Relaxed structures from a DFT study of these cases:
- an O vacancy near the interface of amorphous SiO2 on amorphous InGaZnO4
- an O vacancy with added N near the interface of amorphous SiO2 on amorphous InGaZnO4

They can include metastable forms and reference structures, such as a clean host or a free molecule. Learned potentials proposed many of the starting structures, and made any amorphous part.

A periodic cell (Ga20In20NO149Si35Zn20, net moment 1 μB), relaxed in r2SCAN:
245
Lattice="11 0 0 0 11 0 0 0 26.3236" pbc="T T T"
O 6.872 4.553 0
Si 9.311 10.086 0.111
O 4.746 10.302 0.071
O 7.618 9.973 0.172
O 9.751 0.56 0.447
O 6.714 1.898 0.4
O 1.544 7.481 0.523
Zn 8.834 2.161 0.622
O 4.636 3.758 0.575
Zn 0.444 5.789 0.6
Ga 6.28 0.163 0.736
O 2.16 2.507 0.738
O 2.096 10.432 0.819
In 5.401 5.806 0.934
O 9.537 6.036 0.997
O 6.631 7.485 1.163
O 9.995 9.045 1.181
In 8.626 7.58 1.911
Ga 0.929 8.726 1.909
Zn 3.006 3.883 1.987
In 1.911 1.006 2.211
O 9.053 3.241 2.199
O 1.07 4.737 2.199
O 6.075 10.784 2.5
O 4.32 5.406 2.69
Zn 4.643 9.373 2.715
O 2.733 8.457 2.834
Ga 10.701 3.614 2.876
O 10.975 7.48 3.089
O 0.751 10.246 3.15
O 6.02 2.842 3.168
O 0.459 2.015 3.332
O 3.531 10.931 3.331
O 3.155 2.539 3.449
Zn 7.878 2.489 3.498
O 8.173 8.546 3.69
Ga 5.58 4.512 3.79
Zn 3.684 6.995 3.755
O 7.041 5.631 3.919
Zn 0.817 5.913 3.913
Zn 7.425 10.29 3.877
In 5.057 1.204 4.018
O 8.574 0.826 4.245
Ga 2.268 9.84 4.157
O 5.158 8.217 4.271
O 10.385 4.53 4.513
In 10.661 0.61 4.671
In 9.977 8.179 4.796
O 2.44 6.132 4.936
Zn 6.852 7.4 4.894
Ga 2.587 2.21 5.182
O 6.184 10.885 5.292
O 1.774 0.563 5.404
In 8.423 4.937 5.39
O 4.798 4.581 5.455
O 7.314 3.147 5.581
O 2.678 9.007 5.71
O 10.584 9.841 5.775
O 4.286 1.884 5.928
O 8.618 6.954 5.865
Zn 5.056 9.308 5.983
O 0.215 6.998 6.101
O 10.124 1.871 6.31
O 1.901 3.559 6.284
Zn 10.902 3.66 6.342
Ga 3.19 4.986 6.285
In 7.942 1.233 6.371
Ga 1.915 7.526 6.519
Ga 5.667 3.508 6.747
O 6.244 7.937 6.95
O 9.473 4.765 7.295
In 2.045 10.489 7.259
O 3.044 6.392 7.442
Ga 10.026 6.62 7.509
O 8.193 10.505 7.492
O 6.176 1.835 7.634
O 4.276 10.143 7.583
Ga 4.557 0.961 7.677
O 6.629 4.907 7.667
Zn 10.066 9.828 7.657
O 4.04 3.909 7.899
Ga 7.544 8.829 7.896
O 2.796 1.264 8.238
O 1.596 8.615 8.175
Zn 10.398 1.659 8.327
O 9.241 8.118 8.293
O 0.363 0.005 8.446
Ga 2.427 3.045 8.437
Zn 5.705 6.606 8.382
O 8.527 2.202 8.482
Ga 7.997 4.017 8.607
O 0.587 3.249 8.721
O 0.388 6.151 8.773
In 2.316 6.947 9.399
Ga 6.886 1.44 9.453
O 4.376 7.631 9.486
O 6.865 9.075 9.609
O 5.093 0.695 9.7
Ga 10.806 4.662 9.656
Zn 4.881 4.103 9.838
In 4.787 9.602 9.77
O 6.667 3.29 9.929
O 8.971 4.915 9.924
Zn 0.945 9.623 9.949
O 3.156 3.053 10.235
O 6.307 6.122 10.424
O 3.53 5.559 10.569
O 2.848 10.117 10.729
O 10.295 10.283 10.76
O 7.73 0.673 10.934
In 3.145 1.13 10.897
In 8.382 9.516 10.939
O 1.415 8.005 11.077
Ga 7.953 5.855 11.21
O 0.613 4.958 11.287
Ga 4.797 6.751 11.319
O 9.803 2.559 11.366
Zn 2.463 4.267 11.569
Ga 10.518 0.881 11.673
O 9.005 7.305 11.651
In 7.778 2.715 11.816
O 1.244 1.517 11.876
O 4.755 8.528 12.034
O 5.719 2.534 12.312
In 0.2 6.865 12.323
Zn 10.785 3.753 12.602
O 7.605 4.684 12.59
In 2.675 8.984 12.716
O 7.577 9.346 12.881
O 3.617 1.109 12.982
O 4.58 5.768 13.075
O 9.89 0.047 13.284
O 2.207 6.941 13.404
Zn 7.891 0.204 13.533
Si 5.111 1.551 13.486
O 2.443 4.239 13.466
Ga 5.701 9.226 13.549
O 5.934 0.137 13.574
O 10.353 5.425 13.606
Zn 8.592 7.845 13.584
O 10.523 8.426 13.604
O 1.348 10.327 13.799
O 8.215 2.087 13.948
In 5.924 4.236 13.856
Si 3.115 5.669 13.893
In 1.793 1.605 13.959
O 10.877 2.577 14.122
Si 10.796 9.934 14.088
O 3.962 9.347 14.483
O 6.313 7.889 14.632
O 5.133 2.523 14.751
Si 9.46 2.514 14.92
Si 9.776 5.433 15.116
N 8.571 6.687 15.171
O 9.124 4.004 15.471
O 6.427 5.307 15.485
O 3.441 5.708 15.486
O 10.25 10.029 15.625
Si 6.894 6.813 15.658
O 2.154 1.95 15.891
O 10.962 5.759 16.147
Si 4.013 9.712 16.077
O 9.657 1.535 16.187
O 5.317 10.655 16.256
O 7.838 10.74 16.54
Si 9.438 0 16.635
O 2.701 10.483 16.612
O 4.393 3.781 17.035
Si 3.547 5.138 17.003
O 4.255 8.45 17.042
Si 2.459 1.017 17.141
O 6.647 7.286 17.182
Si 6.446 0.207 17.252
O 6.293 1.812 17.395
O 2.036 4.924 17.574
Si 0.534 5.519 17.628
Si 4.947 2.568 17.924
Si 5.213 7.491 17.918
O 3.766 1.465 18.009
O 4.351 6.132 18.011
O 9.951 10.754 18.138
O 1.237 1.044 18.199
O 0.556 6.997 18.296
O 10.554 4.548 18.485
O 6.349 10.563 18.739
Si 10.903 0.732 19.019
O 10.023 2.067 19.291
O 5.34 3.139 19.398
O 5.64 8.105 19.365
O 2.569 8.118 19.637
Si 1.125 7.384 19.742
Si 10.309 3.578 19.758
Si 5.789 9.634 19.926
O 0.284 0.033 20.417
O 3.096 4.014 20.423
O 4.275 9.997 20.393
O 0.122 8.398 20.506
O 1.31 6.03 20.593
O 0.63 3.512 20.679
Si 4.68 3.875 20.657
O 9.094 4.125 20.706
O 5.224 5.391 20.866
Si 3.283 8.836 20.911
Si 1.751 4.569 21.096
Si 0.562 9.737 21.322
O 6.679 9.792 21.261
O 4.011 7.673 21.792
O 2.118 9.572 21.754
O 4.95 3.031 22.011
Si 4.987 6.418 22.09
Si 8.806 3.968 22.29
O 6.457 6.965 22.437
O 7.525 3.028 22.541
O 1.913 4.695 22.694
O 10.75 9.874 22.689
Si 6.692 10.37 22.794
O 6.021 0.842 22.879
O 8.871 8.048 22.86
Si 6.081 2.441 22.995
O 10.143 3.425 23.018
O 8.519 5.411 23.04
O 8.266 10.608 23.14
Si 7.83 6.886 23.239
O 4.362 5.558 23.345
Si 9.39 9.492 23.421
O 6.019 9.367 23.846
Si 2.909 5.053 23.901
O 5.755 2.903 24.518
Si 10.559 3.434 24.59
O 2.346 6.344 24.723
O 0.728 2.347 24.834
O 2.958 3.694 24.799
O 7.558 6.93 24.848
O 9.697 9.435 24.998
O 2.983 0.92 25.135
O 2.827 9.082 25.084
O 10.896 4.926 25.184
O 9.124 3.166 25.341
Si 2.239 2.366 25.442
In 8.697 5.268 25.639
In 6.163 8.462 25.649
Si 2.742 7.569 25.71
Si 3.146 10.472 25.905
Si 5.937 3.217 26.094
O 4.296 7.272 26.188

A periodic cell (Ga20In20NO149Si35Zn20, charge +1), relaxed in r2SCAN:
245
Lattice="11 0 0 0 11 0 0 0 26.3236" pbc="T T T"
O 4.789 10.305 0.034
Si 9.339 10.087 0.098
O 7.646 9.977 0.169
O 9.792 0.558 0.426
O 6.758 1.903 0.443
O 1.562 7.498 0.517
Zn 8.872 2.155 0.616
O 4.668 3.752 0.596
Zn 0.464 5.802 0.591
Ga 6.308 0.163 0.733
O 2.183 2.532 0.74
O 2.141 10.454 0.819
In 5.418 5.81 0.915
O 9.555 6.039 0.992
O 6.653 7.485 1.144
O 10.016 9.048 1.175
In 8.639 7.586 1.897
Ga 0.929 8.732 1.901
Zn 3.017 3.901 1.988
In 1.917 1.026 2.198
O 9.065 3.24 2.194
O 1.078 4.755 2.206
O 6.068 10.791 2.495
O 4.322 5.426 2.678
Zn 4.636 9.391 2.7
O 2.732 8.472 2.829
Ga 10.709 3.629 2.868
O 10.975 7.493 3.087
O 0.745 10.258 3.145
O 6.023 2.859 3.175
O 0.475 2.034 3.337
O 3.529 10.952 3.333
Zn 7.877 2.491 3.479
O 3.164 2.559 3.457
Zn 3.687 7.008 3.739
O 8.173 8.555 3.68
Ga 5.57 4.528 3.784
O 7.029 5.646 3.922
Zn 0.81 5.926 3.911
Zn 7.422 10.301 3.856
In 5.047 1.231 4.017
Ga 2.268 9.857 4.14
O 8.568 0.836 4.242
O 5.153 8.239 4.262
O 10.374 4.54 4.508
In 10.653 0.623 4.655
In 9.98 8.203 4.785
O 2.436 6.158 4.943
Zn 6.855 7.424 4.871
Ga 2.563 2.226 5.176
O 6.19 10.917 5.283
O 1.753 0.579 5.41
In 8.408 4.932 5.373
O 4.785 4.588 5.451
O 7.301 3.147 5.599
O 2.67 9.043 5.7
O 10.507 9.876 5.792
O 4.261 1.902 5.941
O 8.628 6.951 5.856
Zn 5.06 9.36 5.955
O 0.229 7.027 6.086
O 10.119 1.862 6.315
O 1.869 3.583 6.268
Zn 10.873 3.657 6.317
Ga 3.171 4.975 6.272
In 7.923 1.215 6.37
Ga 1.948 7.536 6.473
Ga 5.644 3.498 6.739
O 6.212 7.972 6.93
O 9.45 4.764 7.296
In 1.998 10.507 7.253
O 3.196 6.453 7.394
Ga 9.988 6.639 7.451
O 6.149 1.833 7.634
O 4.248 10.163 7.57
O 8.083 10.517 7.601
Ga 4.517 0.986 7.692
O 6.551 4.916 7.68
Zn 9.971 9.854 7.664
O 4.002 3.937 7.912
Ga 7.489 8.79 7.984
Zn 5.332 6.574 8.051
O 1.6 8.615 8.144
O 2.753 1.278 8.261
Zn 10.394 1.672 8.329
O 9.21 8.112 8.288
O 8.521 2.202 8.46
Ga 2.426 3.067 8.486
O 0.312 10.98 8.476
Ga 7.953 4.02 8.595
O 0.382 6.148 8.698
O 0.582 3.249 8.767
Ga 6.899 1.409 9.412
In 2.249 6.982 9.353
O 4.361 7.623 9.477
Ga 10.754 4.697 9.598
O 5.064 0.697 9.704
O 6.821 9.013 9.711
In 4.741 9.614 9.701
O 6.708 3.243 9.932
Zn 4.942 4.117 9.929
O 8.923 4.95 9.907
Zn 0.877 9.661 9.953
O 3.183 3.072 10.279
O 3.338 5.623 10.547
O 6.139 5.883 10.598
O 2.807 10.131 10.721
O 7.641 0.628 10.941
In 3.117 1.139 10.931
O 10.237 10.267 10.855
O 1.33 8.019 11.058
In 8.293 9.561 11.063
Ga 7.87 5.815 11.206
O 0.49 4.979 11.273
Ga 4.672 6.753 11.262
O 9.717 2.491 11.421
Zn 2.342 4.291 11.524
O 8.859 7.331 11.653
Ga 10.491 0.853 11.783
O 1.211 1.53 11.924
In 7.704 2.629 11.876
O 4.668 8.558 12
O 5.643 2.739 12.255
In 0.114 6.888 12.301
Zn 10.596 3.793 12.559
O 7.702 4.661 12.656
In 2.584 8.92 12.659
O 3.613 1.277 13.033
O 4.358 5.725 12.996
O 7.396 9.272 13.167
Ga 5.563 9.521 13.34
O 2.076 6.905 13.44
O 9.819 10.991 13.378
O 5.943 0.359 13.498
Si 5.103 1.786 13.466
O 2.296 4.17 13.461
O 10.35 5.45 13.632
Zn 8.53 7.729 13.579
O 10.407 8.385 13.657
O 1.341 10.204 13.73
In 5.928 4.528 13.803
In 1.823 1.953 13.948
Si 2.968 5.615 13.906
Zn 7.877 0.149 13.988
O 8.201 2.076 14.06
O 10.836 2.672 14.136
Si 10.806 9.882 14.113
O 4.127 9.268 14.493
O 5.215 2.79 14.717
O 6.024 6.323 14.9
Si 9.454 2.559 14.982
Si 9.884 5.437 15.168
N 8.61 6.626 15.206
O 9.099 4.063 15.523
O 3.302 5.575 15.499
O 10.42 10.073 15.689
O 2.221 1.741 15.886
Si 7.087 6.725 15.982
O 8.252 7.935 16.024
Si 4.235 9.646 16.089
O 9.759 1.592 16.241
O 0.091 5.699 16.163
O 5.435 10.729 16.166
O 7.929 10.838 16.38
Si 9.549 0.038 16.639
O 2.915 10.3 16.733
O 4.796 8.362 16.891
Si 3.465 5.064 17.036
O 4.498 3.835 17.103
Si 6.551 0.236 17.207
Si 2.548 0.858 17.16
O 6.357 1.827 17.414
O 6.591 6.495 17.483
O 1.998 4.691 17.627
Si 0.572 5.456 17.679
O 3.827 1.447 17.992
Si 4.996 2.561 17.961
O 4.054 6.202 18.049
Si 5.247 7.281 18.012
O 1.31 0.835 18.201
O 9.917 10.768 18.173
O 0.711 6.952 18.276
O 10.49 4.597 18.52
O 6.49 10.469 18.631
Si 10.95 0.689 19.039
O 10.143 2.075 19.253
O 5.387 3.089 19.444
O 5.733 8.043 19.356
O 2.676 8.186 19.579
Si 1.273 7.384 19.715
Si 10.314 3.583 19.775
Si 5.904 9.598 19.867
O 4.397 10.011 20.307
O 0.263 0.013 20.458
O 3.117 3.877 20.459
O 0.247 8.368 20.487
O 1.529 6.043 20.561
O 0.63 3.584 20.689
Si 4.705 3.831 20.694
O 9.073 4.055 20.719
O 5.174 5.383 20.835
Si 3.38 8.888 20.868
Si 1.816 4.56 21.105
O 6.783 9.78 21.2
Si 0.639 9.712 21.326
O 2.218 9.639 21.698
O 4.089 7.719 21.756
O 5.01 3.031 22.058
Si 5.013 6.426 22.066
Si 8.836 3.938 22.317
O 6.51 6.918 22.375
O 7.572 2.993 22.608
O 1.947 4.702 22.7
O 10.857 9.773 22.714
Si 6.787 10.347 22.747
O 6.085 0.804 22.849
O 8.913 8.02 22.845
Si 6.128 2.399 23.03
O 10.191 3.417 23.021
O 8.556 5.391 23.046
O 8.365 10.593 23.073
Si 7.859 6.867 23.222
O 4.385 5.593 23.333
Si 9.455 9.455 23.406
O 6.128 9.326 23.79
Si 2.938 5.078 23.905
O 5.771 2.827 24.554
Si 10.601 3.442 24.595
O 2.366 6.371 24.713
O 0.775 2.361 24.832
O 3.001 3.726 24.812
O 7.566 6.918 24.826
O 9.713 9.417 24.992
O 3.029 0.946 25.138
O 2.848 9.104 25.077
O 10.93 4.937 25.181
O 9.166 3.171 25.345
Si 2.282 2.39 25.445
In 8.72 5.269 25.63
In 6.194 8.467 25.627
Si 2.762 7.592 25.706
Si 3.181 10.492 25.896
Si 5.967 3.204 26.115
O 4.316 7.289 26.182
O 6.889 4.553 26.301

A periodic cell (Ga20In20NO149Si35Zn20, charge +1, net moment 2 μB), relaxed in HSE06:
245
Lattice="11 0 0 0 11 0 0 0 26.3236" pbc="T T T"
O 6.873 4.564 0.033
Si 9.306 10.089 0.091
O 4.722 10.334 0.061
O 7.613 9.988 0.176
O 9.762 0.556 0.412
O 6.704 1.915 0.424
Zn 8.855 2.162 0.535
O 1.559 7.5 0.538
O 4.63 3.783 0.56
Zn 0.43 5.823 0.581
Ga 6.261 0.17 0.708
O 2.114 2.506 0.704
O 2.086 10.432 0.811
In 5.403 5.827 0.923
O 9.526 6.061 1.011
O 6.661 7.483 1.128
O 9.989 9.063 1.173
Zn 3.015 3.891 1.916
In 8.627 7.62 1.902
Ga 0.933 8.761 1.905
In 1.887 1.014 2.172
O 9.139 3.191 2.153
O 1.075 4.76 2.193
O 6.049 10.816 2.485
O 4.352 5.442 2.689
Zn 4.598 9.414 2.714
Ga 10.737 3.629 2.882
O 2.707 8.494 2.863
O 10.97 7.525 3.099
O 0.734 10.297 3.136
O 6.055 2.895 3.21
O 3.493 10.961 3.329
O 0.545 2.072 3.439
O 3.175 2.549 3.353
Zn 7.895 2.478 3.381
Zn 3.678 7.021 3.748
O 8.169 8.577 3.694
Ga 5.581 4.557 3.815
In 5.026 1.251 3.929
Zn 0.825 5.948 3.88
Zn 7.387 10.322 3.879
O 7.052 5.651 3.958
O 8.556 0.864 4.24
Ga 2.233 9.885 4.175
O 5.156 8.251 4.263
O 10.368 4.556 4.505
In 10.636 0.636 4.679
In 9.969 8.198 4.794
O 2.425 6.183 4.944
Zn 6.857 7.424 4.885
Ga 2.48 2.241 5.043
O 6.132 10.97 5.284
O 1.746 0.573 5.411
In 8.444 4.963 5.386
O 4.785 4.648 5.476
O 7.286 3.227 5.69
O 2.655 9.054 5.734
O 4.208 1.941 5.777
O 10.566 9.865 5.757
O 8.632 6.974 5.888
Zn 5.052 9.312 5.966
O 0.203 7.059 6.128
O 1.866 3.58 6.186
In 7.898 1.287 6.341
O 10.078 1.897 6.32
Zn 10.889 3.677 6.336
Ga 3.142 4.993 6.279
Ga 1.912 7.553 6.517
Ga 5.663 3.614 6.77
O 6.258 7.977 6.956
Ga 4.49 0.973 7.34
O 9.453 4.803 7.332
In 1.991 10.511 7.274
O 8.171 10.547 7.421
O 2.988 6.391 7.455
Ga 10.006 6.677 7.511
O 6.043 1.875 7.633
Zn 10.039 9.882 7.631
O 4.325 10.175 7.583
O 6.58 4.951 7.775
O 3.982 3.916 7.881
Ga 7.535 8.897 7.892
O 2.847 1.249 8.173
O 1.614 8.655 8.206
Zn 10.344 1.687 8.335
O 9.224 8.174 8.327
Zn 5.727 6.678 8.415
O 0.328 0.034 8.47
O 8.436 2.214 8.483
Ga 2.431 2.995 8.463
Ga 7.993 4.05 8.618
O 0.592 3.269 8.697
O 0.356 6.217 8.8
Ga 6.742 1.545 9.383
In 2.323 6.983 9.402
O 4.382 7.658 9.508
Ga 10.818 4.7 9.617
O 6.9 9.11 9.621
In 4.793 9.633 9.741
Zn 4.839 4.122 9.8
O 5.179 0.655 9.979
O 6.633 3.328 9.977
O 8.983 4.838 9.986
Zn 0.963 9.628 9.988
O 3.159 3.002 10.244
O 6.338 6.178 10.473
O 3.534 5.561 10.566
O 2.858 10.12 10.745
O 7.704 0.679 10.83
O 10.286 10.261 10.817
In 8.498 9.234 10.919
In 3.224 1.107 11.007
O 1.427 7.968 11.114
Ga 7.953 5.809 11.243
O 0.589 4.902 11.286
Ga 4.802 6.734 11.344
O 9.734 2.363 11.39
Zn 2.44 4.262 11.531
O 9.033 7.239 11.669
Ga 10.62 0.789 11.835
In 7.764 2.728 11.868
O 1.297 1.542 11.96
O 4.746 8.475 12.081
O 5.773 2.489 12.377
In 0.242 6.818 12.383
Zn 10.682 3.698 12.533
O 7.614 4.665 12.637
In 2.705 8.927 12.748
O 7.614 9.348 12.819
O 3.66 1.121 13.076
O 4.589 5.678 13.084
O 2.229 6.833 13.405
O 9.949 10.973 13.397
O 2.487 4.135 13.46
Ga 5.739 9.185 13.55
O 5.992 0.099 13.606
Si 5.174 1.511 13.553
O 10.349 5.364 13.608
Zn 8.577 7.837 13.645
O 10.506 8.348 13.649
Zn 7.961 0.116 13.687
O 1.393 10.172 13.789
In 5.953 4.213 13.934
Si 3.143 5.584 13.912
In 1.934 1.957 14
O 8.262 2.033 13.966
O 10.891 2.584 14.093
Si 10.868 9.834 14.158
O 4.045 9.283 14.509
O 6.485 7.841 14.565
O 5.187 2.497 14.802
Si 9.507 2.467 14.935
Si 9.831 5.363 15.141
N 8.637 6.621 15.238
O 9.158 3.947 15.502
O 6.415 5.306 15.534
O 3.453 5.61 15.494
Si 6.947 6.781 15.686
O 10.313 9.934 15.694
O 2.144 1.983 15.966
O 0.044 5.693 16.131
Si 4.065 9.704 16.09
O 9.755 1.467 16.168
O 5.376 10.633 16.27
O 7.889 10.748 16.518
O 2.751 10.497 16.565
Si 9.499 10.951 16.658
Si 3.59 5.107 17.035
O 4.418 3.745 17.085
O 4.281 8.453 17.071
Si 2.485 0.996 17.163
O 6.682 7.335 17.169
Si 6.5 0.188 17.27
O 6.322 1.786 17.441
O 2.084 4.936 17.62
Si 0.575 5.508 17.639
Si 5.253 7.494 17.927
O 3.795 1.426 18.029
Si 4.97 2.53 17.971
O 4.418 6.122 17.989
O 1.274 0.952 18.226
O 9.961 10.732 18.174
O 0.557 6.994 18.28
O 10.582 4.54 18.473
O 6.42 10.521 18.74
Si 10.926 0.707 19.044
O 10.072 2.062 19.263
O 5.34 3.1 19.445
O 5.686 8.085 19.375
O 2.571 8.122 19.61
Si 10.326 3.571 19.742
Si 1.131 7.389 19.725
Si 5.824 9.617 19.93
O 4.302 9.977 20.36
O 0.27 0.038 20.46
O 3.1 4.012 20.463
O 0.136 8.403 20.494
O 1.323 6.035 20.569
O 0.631 3.527 20.681
Si 4.681 3.856 20.691
O 9.085 4.098 20.66
O 5.239 5.367 20.881
Si 3.295 8.831 20.88
Si 1.748 4.583 21.102
Si 0.579 9.727 21.331
O 6.689 9.8 21.271
O 2.142 9.576 21.729
O 4.007 7.661 21.758
O 4.942 3.018 22.046
Si 4.979 6.414 22.082
Si 8.795 3.975 22.244
O 6.432 6.982 22.447
O 7.524 3.033 22.52
O 1.885 4.737 22.7
O 10.789 9.826 22.713
O 8.861 8.051 22.837
Si 6.726 10.382 22.796
O 6.051 0.846 22.904
Si 6.097 2.443 23.005
O 10.134 3.455 22.982
O 8.506 5.424 22.957
O 8.305 10.615 23.113
Si 7.828 6.881 23.202
O 4.339 5.569 23.337
Si 9.402 9.479 23.407
Si 2.896 5.059 23.9
O 6.064 9.387 23.861
O 5.787 2.915 24.529
Si 10.537 3.477 24.549
O 0.693 2.381 24.805
O 2.942 3.686 24.777
O 2.355 6.33 24.765
O 7.571 6.906 24.817
O 9.668 9.411 24.991
O 2.933 0.916 25.113
O 2.821 9.083 25.081
O 10.861 4.958 25.17
O 9.1 3.212 25.295
Si 2.2 2.367 25.407
In 6.199 8.45 25.625
In 8.689 5.293 25.656
Si 2.751 7.578 25.719
Si 3.128 10.479 25.888
Si 5.941 3.235 26.1
O 4.308 7.297 26.195

A periodic cell (Ga20In20NO149Si35Zn20, net moment 1 μB), relaxed in HSE06:
245
Lattice="11 0 0 0 11 0 0 0 26.3236" pbc="T T T"
O 4.755 10.33 0.012
Si 9.3 10.086 0.093
O 7.609 9.973 0.173
O 9.738 0.559 0.4
O 6.705 1.907 0.402
O 1.55 7.502 0.526
Zn 8.837 2.166 0.586
O 4.638 3.77 0.56
Zn 0.424 5.815 0.6
Ga 6.268 0.168 0.72
O 2.164 2.505 0.727
O 2.137 10.458 0.819
In 5.385 5.81 0.917
O 9.517 6.063 0.994
O 6.632 7.472 1.118
O 9.984 9.058 1.171
In 8.603 7.615 1.872
Ga 0.938 8.726 1.924
Zn 2.999 3.879 1.982
In 1.917 1.01 2.206
O 9.059 3.226 2.181
O 1.052 4.736 2.19
O 6.053 10.783 2.482
O 4.329 5.41 2.681
Zn 4.627 9.386 2.748
O 2.734 8.469 2.848
Ga 10.698 3.606 2.868
O 10.988 7.489 3.091
O 0.758 10.255 3.128
O 6.002 2.834 3.196
O 0.447 2.002 3.312
O 3.132 2.536 3.445
O 3.519 10.942 3.359
Zn 7.867 2.493 3.47
O 8.168 8.552 3.658
Ga 5.563 4.507 3.799
Zn 3.675 6.995 3.763
O 7.027 5.609 3.93
Zn 0.812 5.906 3.905
Zn 7.422 10.305 3.857
In 5.048 1.2 4.027
O 8.562 0.843 4.243
Ga 2.248 9.852 4.168
O 5.152 8.213 4.285
O 10.373 4.521 4.502
In 10.645 0.621 4.657
In 9.961 8.166 4.773
O 2.43 6.131 4.941
Zn 6.853 7.394 4.867
Ga 2.572 2.199 5.178
O 6.179 10.889 5.276
O 1.745 0.56 5.407
In 8.428 4.94 5.377
O 4.778 4.572 5.463
O 7.31 3.169 5.6
O 2.639 9.013 5.718
O 10.541 9.843 5.718
O 8.607 6.952 5.825
O 4.264 1.867 5.915
Zn 5.078 9.314 5.994
O 0.2 7.019 6.102
O 10.111 1.871 6.301
O 1.887 3.556 6.264
Zn 10.89 3.661 6.339
Ga 3.169 4.978 6.289
In 7.936 1.256 6.364
Ga 1.9 7.528 6.527
Ga 5.668 3.529 6.756
O 6.258 7.957 6.975
O 9.462 4.787 7.286
In 2.034 10.489 7.262
O 3.006 6.378 7.449
Ga 10.027 6.627 7.508
O 8.189 10.528 7.47
O 6.153 1.847 7.624
Zn 10.056 9.835 7.602
O 4.266 10.155 7.577
Ga 4.536 0.973 7.661
O 6.607 4.911 7.699
O 4.014 3.892 7.897
Ga 7.548 8.863 7.905
O 2.776 1.261 8.213
O 1.605 8.622 8.186
Zn 10.382 1.659 8.321
O 9.236 8.129 8.257
Ga 2.41 3.029 8.447
Zn 5.738 6.638 8.414
O 0.343 10.992 8.434
O 8.507 2.22 8.468
Ga 7.987 4.026 8.613
O 0.575 3.258 8.716
O 0.383 6.165 8.779
Ga 6.855 1.469 9.438
In 2.32 6.958 9.402
O 4.372 7.649 9.499
O 6.864 9.121 9.611
O 5.069 0.705 9.688
Ga 10.808 4.676 9.654
In 4.771 9.619 9.743
Zn 4.857 4.085 9.819
O 6.654 3.301 9.938
O 8.975 4.904 9.925
Zn 0.927 9.619 9.959
O 3.132 3.033 10.242
O 6.338 6.177 10.438
O 3.553 5.561 10.556
O 2.858 10.124 10.748
O 10.281 10.298 10.784
O 7.709 0.703 10.896
In 3.158 1.128 10.941
In 8.349 9.601 10.95
O 1.419 7.999 11.086
Ga 7.97 5.847 11.221
O 0.611 4.958 11.287
Ga 4.81 6.757 11.322
O 9.805 2.534 11.411
Zn 2.469 4.29 11.564
Ga 10.532 0.87 11.728
O 9.027 7.278 11.677
In 7.782 2.69 11.828
O 1.259 1.486 11.918
O 4.754 8.521 12.056
O 5.736 2.516 12.322
In 0.196 6.865 12.329
Zn 10.804 3.744 12.615
O 7.601 4.659 12.578
In 2.688 8.965 12.723
O 7.587 9.371 12.881
O 3.633 1.12 13.01
O 4.589 5.768 13.075
O 9.907 0.022 13.329
O 2.221 6.946 13.405
Si 5.131 1.552 13.505
O 2.456 4.258 13.459
O 5.944 0.135 13.606
O 10.378 5.415 13.62
Zn 8.597 7.853 13.575
O 10.537 8.409 13.636
Ga 5.71 9.222 13.555
Zn 7.904 0.185 13.662
O 1.363 10.296 13.823
In 5.933 4.242 13.854
Si 3.127 5.675 13.895
In 1.8 1.557 13.989
O 8.248 2.074 13.972
O 10.905 2.562 14.138
Si 10.814 9.908 14.123
O 3.985 9.337 14.497
O 6.381 7.901 14.63
O 5.165 2.536 14.753
Si 9.493 2.503 14.937
Si 9.81 5.418 15.127
N 8.601 6.671 15.177
O 9.161 3.993 15.487
O 6.428 5.316 15.469
O 3.448 5.706 15.487
Si 6.918 6.803 15.659
O 10.268 10.012 15.659
O 2.151 1.896 15.914
Si 4.042 9.697 16.089
O 9.695 1.524 16.201
O 10.982 5.767 16.159
O 5.333 10.651 16.273
O 7.853 10.767 16.527
O 2.729 10.45 16.639
Si 9.456 10.997 16.654
O 4.376 3.768 17.044
Si 3.563 5.142 17.002
O 4.301 8.431 17.038
Si 2.47 0.978 17.167
O 6.687 7.275 17.182
Si 6.461 0.213 17.26
O 6.289 1.812 17.413
O 2.055 4.955 17.586
Si 0.549 5.531 17.64
Si 4.939 2.563 17.934
Si 5.255 7.477 17.916
O 3.77 1.452 18.024
O 4.391 6.122 18.001
O 1.254 0.981 18.228
O 9.941 10.751 18.162
O 0.547 7.006 18.309
O 10.574 4.55 18.486
O 6.388 10.555 18.737
Si 10.907 0.717 19.04
O 10.053 2.069 19.282
O 5.327 3.139 19.404
O 5.677 8.1 19.357
O 2.57 8.127 19.628
Si 1.133 7.389 19.747
Si 10.32 3.579 19.753
Si 5.815 9.628 19.916
O 0.258 0.031 20.449
O 4.298 9.987 20.367
O 3.094 4.001 20.461
O 0.138 8.397 20.522
O 1.332 6.034 20.587
O 0.627 3.526 20.687
Si 4.679 3.868 20.669
O 9.091 4.11 20.685
O 5.218 5.385 20.868
Si 3.295 8.842 20.892
Si 1.749 4.576 21.108
Si 0.577 9.735 21.337
O 6.693 9.799 21.251
O 2.141 9.592 21.735
O 4.016 7.678 21.772
O 4.968 3.022 22.013
Si 4.979 6.42 22.082
Si 8.807 3.972 22.27
O 6.446 6.964 22.434
O 7.536 3.027 22.536
O 1.89 4.722 22.704
O 10.787 9.841 22.718
O 8.868 8.049 22.834
Si 6.724 10.375 22.78
O 6.05 0.841 22.882
Si 6.1 2.438 22.994
O 10.142 3.444 23.007
O 8.515 5.42 22.99
O 8.302 10.612 23.102
Si 7.831 6.884 23.212
O 4.34 5.572 23.332
Si 9.4 9.48 23.408
O 6.069 9.369 23.835
Si 2.894 5.07 23.903
O 5.769 2.902 24.514
Si 10.549 3.469 24.578
O 2.344 6.358 24.733
O 0.715 2.384 24.837
O 2.948 3.709 24.794
O 7.568 6.922 24.82
O 9.666 9.412 24.989
O 2.959 0.934 25.107
O 2.82 9.098 25.079
O 10.871 4.958 25.175
O 9.117 3.202 25.327
Si 2.228 2.38 25.433
In 8.686 5.286 25.645
In 6.172 8.461 25.625
Si 2.741 7.59 25.71
Si 3.151 10.494 25.883
Si 5.939 3.225 26.087
O 4.294 7.289 26.18
O 6.863 4.564 26.317
